Relaxed crystal structures

Pd5CuBi2 (Pmma), relaxed in r2SCAN:
{"group": "Pmma", "cell": {"a": 9.382, "b": 5.969, "c": 4.877}, "sites": [["Pd", "2e", 0.25, 0, 0.1247], ["Pd", "4g", 0, 0.2572, 0], ["Pd", "4k", 0.25, 0.2564, 0.6314], ["Cu", "2d", 0, 0.5, 0.5], ["Bi", "2c", 0, 0, 0.5], ["Bi", "2f", 0.25, 0.5, 0.1268]]}

K2PdBi2 (Cmcm), relaxed in r2SCAN:
{"group": "Cmcm", "cell": {"a": 7.131, "b": 14.827, "c": 6.502}, "sites": [["K", "4c", 0, 0.8096, 0.25], ["K", "4c", 0, 0.4029, 0.25], ["Pd", "4a", 0, 0, 0], ["Bi", "8g", 0.2099, 0.1107, 0.25]]}

K2CuBi (Cmcm), relaxed in r2SCAN:
{"group": "Cmcm", "cell": {"a": 10.727, "b": 7.961, "c": 6.387}, "sites": [["K", "8g", 0.1676, 0.6637, 0.25], ["Cu", "4a", 0, 0, 0], ["Bi", "4c", 0, 0.2539, 0.25]]}

Cs2CuBi (Cmcm), relaxed in r2SCAN:
{"group": "Cmcm", "cell": {"a": 11.978, "b": 7.908, "c": 7.191}, "sites": [["Cs", "8g", 0.1627, 0.6837, 0.25], ["Cu", "4a", 0, 0, 0], ["Bi", "4c", 0, 0.2326, 0.25]]}

K3PdBi (Cmcm), relaxed in r2SCAN:
{"group": "Cmcm", "cell": {"a": 11.989, "b": 9.139, "c": 6.812}, "sites": [["K", "8g", 0.2087, 0.9062, 0.25], ["K", "4c", 0, 0.6361, 0.25], ["Pd", "4a", 0, 0, 0], ["Bi", "4c", 0, 0.2357, 0.25]]}

Cs5CuBi2 (R-3m), relaxed in r2SCAN:
{"group": "R-3m", "cell": {"a": 6.565, "c": 30.146}, "sites": [["Cs", "6c", 0, 0, 0.2157], ["Cs", "6c", 0, 0, 0.3576], ["Cs", "3b", 0, 0, 0.5], ["Cu", "3a", 0, 0, 0], ["Bi", "6c", 0, 0, 0.0852]]}

Cs3CuBi2 (C2/m), relaxed in r2SCAN:
{"group": "C2/m", "cell": {"a": 11.406, "b": 7.158, "c": 6.972, "beta": 95.47}, "sites": [["Cs", "2d", 0, 0.5, 0.5], ["Cs", "4i", 0.2619, 0, 0.8446], ["Cu", "2a", 0, 0, 0], ["Bi", "4i", 0.0953, 0, 0.3483]]}

Cs7Cu2Bi3 (R-3m), relaxed in r2SCAN:
{"group": "R-3m", "cell": {"a": 6.554, "c": 44.696}, "sites": [["Cs", "6c", 0, 0, 0.2011], ["Cs", "6c", 0, 0, 0.2998], ["Cs", "6c", 0, 0, 0.4026], ["Cs", "3b", 0, 0, 0.5], ["Cu", "6c", 0, 0, 0.057], ["Bi", "3a", 0, 0, 0], ["Bi", "6c", 0, 0, 0.1135]]}

Na2CuBi (Cmcm), relaxed in r2SCAN:
{"group": "Cmcm", "cell": {"a": 9.454, "b": 7.796, "c": 5.552}, "sites": [["Na", "8g", 0.1774, 0.652, 0.25], ["Cu", "4a", 0, 0, 0], ["Bi", "4c", 0, 0.28, 0.25]]}
